Relaxed structures: CdCl2 on SnSb2Te4

In the stack, the two sheets are strained by up to about 3% to share a cell.

The stack (Cd4Cl8Sb6Sn3Te12), relaxed in r2SCAN+rVV10:
33
Lattice="7.5712 0 0 3.7856 6.5568 0 0 0 31.5644" pbc="T T F"
Te 0 0 7.018
Te 3.786 2.186 7.018
Te 7.572 4.371 7.018
Sb 5.048 0 8.656
Sb 1.262 2.185 8.656
Sb 5.048 4.371 8.656
Te 2.524 0 10.634
Te 6.31 2.185 10.634
Te 2.524 4.371 10.634
Sn 0 0 12.528
Sn 3.786 2.185 12.53
Sn 7.572 4.371 12.531
Te 1.263 2.186 14.426
Te 5.048 4.372 14.427
Te 8.833 6.556 14.426
Sb 2.523 0 16.405
Sb 6.309 2.186 16.405
Sb 2.526 4.371 16.404
Te 7.567 4.369 18.031
Te 0.002 0.001 18.051
Te 3.789 2.187 18.052
Cl 2.199 1.26 21.636
Cl 5.987 1.264 21.634
Cl 4.096 4.539 21.634
Cl 7.886 4.543 21.66
Cd 0.307 0.17 23.11
Cd 4.093 0.172 23.114
Cd 2.202 3.447 23.114
Cd 5.983 3.447 23.113
Cl 4.096 2.356 24.584
Cl 7.881 2.355 24.584
Cl 5.988 5.635 24.584
Cl 9.776 5.636 24.584
